Relaxed structures from a DFT study of the reaction HCOOH* → HCOO* + H* on Mo(110) precovered with 1.7 PhEt per nm²

They can include metastable forms and reference structures, such as a clean host or a free molecule. Learned potentials proposed many of the starting structures, and made any amorphous part.

A slab (C24H30Mo100), relaxed in rev-vdW-DF2 with the first 50 atoms held:
154
Lattice="13.6343 0 0 -4.5448 12.8545 0 0 0 25" pbc="T T F"
Mo 0 0 6
Mo 2.727 0 6
Mo 5.454 0 6
Mo 8.181 0 6
Mo 10.907 0 6
Mo -0.909 2.571 6
Mo 1.818 2.571 6
Mo 4.545 2.571 6
Mo 7.272 2.571 6
Mo 9.998 2.571 6
Mo -1.818 5.142 6
Mo 0.909 5.142 6
Mo 3.636 5.142 6
Mo 6.363 5.142 6
Mo 9.089 5.142 6
Mo -2.727 7.713 6
Mo 0 7.713 6
Mo 2.727 7.713 6
Mo 5.454 7.713 6
Mo 8.181 7.713 6
Mo -3.636 10.284 6
Mo -0.909 10.284 6
Mo 1.818 10.284 6
Mo 4.545 10.284 6
Mo 7.272 10.284 6
Mo 0.909 1.286 8.226
Mo 3.636 1.286 8.226
Mo 6.363 1.286 8.226
Mo 9.089 1.286 8.226
Mo 11.816 1.286 8.226
Mo 0 3.856 8.226
Mo 2.727 3.856 8.226
Mo 5.454 3.856 8.226
Mo 8.181 3.856 8.226
Mo 10.907 3.856 8.226
Mo -0.909 6.427 8.226
Mo 1.818 6.427 8.226
Mo 4.545 6.427 8.226
Mo 7.272 6.427 8.226
Mo 9.999 6.427 8.226
Mo -1.818 8.998 8.226
Mo 0.909 8.998 8.226
Mo 3.636 8.998 8.226
Mo 6.363 8.998 8.226
Mo 9.089 8.998 8.226
Mo -2.727 11.569 8.226
Mo 0 11.569 8.226
Mo 2.727 11.569 8.226
Mo 5.454 11.569 8.226
Mo 8.181 11.569 8.226
Mo 2.743 0.007 10.448
Mo -0.904 2.558 10.439
Mo 7.277 2.562 10.435
Mo 0.914 5.135 10.438
Mo 2.734 7.712 10.431
Mo 8.178 7.702 10.449
Mo -3.629 10.278 10.443
Mo 4.551 10.28 10.448
Mo 0.912 12.838 10.446
Mo 8.168 0.002 10.458
Mo 10.891 0.015 10.457
Mo 1.804 2.57 10.457
Mo 4.54 2.576 10.476
Mo 9.994 2.59 10.461
Mo -1.803 5.122 10.471
Mo 6.382 5.131 10.466
Mo 9.105 5.146 10.457
Mo 3.623 5.156 10.451
Mo -0.005 7.715 10.472
Mo 5.46 7.705 10.459
Mo 10.888 7.712 10.452
Mo -0.913 10.298 10.454
Mo 1.828 10.279 10.465
Mo 7.284 10.279 10.465
Mo -4.525 12.844 10.471
Mo 0.93 1.275 12.588
Mo 3.646 1.261 12.564
Mo 11.848 1.273 12.57
Mo 10.93 3.831 12.593
Mo 5.448 3.884 12.581
Mo -0.927 6.443 12.579
Mo 4.557 6.422 12.573
Mo 7.273 6.448 12.603
Mo 10.018 6.408 12.572
Mo 0.953 9.002 12.568
Mo 3.643 8.993 12.59
Mo 6.348 9.01 12.582
Mo 5.474 11.531 12.603
Mo 0.015 11.557 12.586
Mo 2.76 11.557 12.588
Mo 8.13 11.594 12.608
Mo 6.383 1.261 12.677
Mo 9.128 1.262 12.736
Mo 2.757 3.826 12.746
Mo 8.18 3.846 12.711
Mo 0.022 3.865 12.708
Mo 1.835 6.417 12.688
Mo -1.772 8.972 12.741
Mo 9.112 9.002 12.687
Mo -2.729 11.552 12.696
C 6.647 3.112 14.592
C 0.26 5.662 14.59
C 9.337 10.758 14.584
C 9.082 2.792 14.753
C 1.283 3.431 14.826
H -0.63 6.283 14.847
C -1.847 10.562 14.805
H 8.446 11.379 14.849
C 7.562 0.821 14.904
C 8.909 1.351 14.916
C 6.428 1.685 14.868
C 7.962 3.724 14.872
H 5.78 3.759 14.856
C 2.608 4.029 14.931
C 0.073 4.227 14.871
C 2.709 5.477 14.888
C 1.544 6.302 14.88
H 7.499 6.658 14.864
C 10.347 8.523 14.892
C -1.962 9.112 14.926
C 9.17 9.334 14.875
C -3.01 11.424 14.862
H 10.048 3.18 15.1
H 1.199 2.404 15.197
H 3.654 5.925 15.218
H 10.257 7.483 15.228
H -0.897 10.995 15.154
H 5.487 1.356 15.316
H 1.582 7.304 15.312
H 8.247 8.976 15.335
H 2.881 12.645 15.251
H 9.697 0.776 15.408
H 3.395 3.463 15.437
H -1.157 8.566 15.424
H 0.713 0.441 15.47
H 11.682 4.37 15.529
H 2.483 0.34 15.622
H 12.376 2.741 15.671
H 6.152 5.779 15.659
C -1.038 3.815 15.811
C 7.214 6.043 15.754
C -3.001 12.629 15.772
C 8.122 4.832 15.896
H 9.176 5.165 15.868
H 7.317 6.722 16.615
H 7.965 4.389 16.902
C -0.699 4.098 17.281
C -3.162 12.251 17.251
H -0.491 5.167 17.438
H -4.106 11.709 17.416
H 0.195 3.534 17.592
H -2.338 11.601 17.582
H 1.376 0.293 17.89
H 12.103 3.81 17.941
